Relaxed crystal structures

CaPd2AsP (I4/mmm), relaxed in r2SCAN:
{"group": "I4/mmm", "cell": {"a": 4.146, "c": 20.982}, "sites": [["Ca", "4e", 0, 0, 0.1157], ["Pd", "4c", 0, 0.5, 0], ["Pd", "4e", 0, 0, 0.3222], ["As", "4d", 0, 0.5, 0.25], ["P", "4e", 0, 0, 0.4334]]}

Ca5In2As6 (Pbam), relaxed in r2SCAN:
{"group": "Pbam", "cell": {"a": 11.472, "b": 13.428, "c": 4.283}, "sites": [["Ca", "2a", 0, 0, 0], ["Ca", "4g", 0.0898, 0.2506, 0], ["Ca", "4g", 0.1795, 0.5112, 0], ["In", "4h", 0.1653, 0.715, 0.5], ["As", "4g", 0.1606, 0.8278, 0], ["As", "4h", 0.0302, 0.4103, 0.5], ["As", "4h", 0.1513, 0.0969, 0.5]]}

Ca3AlAs3 (Pnma), relaxed in r2SCANh:
{"group": "Pnma", "cell": {"a": 12.209, "b": 4.193, "c": 13.412}, "sites": [["Ca", "4c", 0.0675, 0.25, 0.1062], ["Ca", "4c", 0.2722, 0.25, 0.2871], ["Ca", "4c", 0.3524, 0.25, -0.0002], ["Al", "4c", 0.0598, 0.25, 0.7026], ["As", "4c", 0.0411, 0.25, 0.3508], ["As", "4c", 0.1027, 0.25, 0.8845], ["As", "4c", 0.2452, 0.25, 0.6251]]}
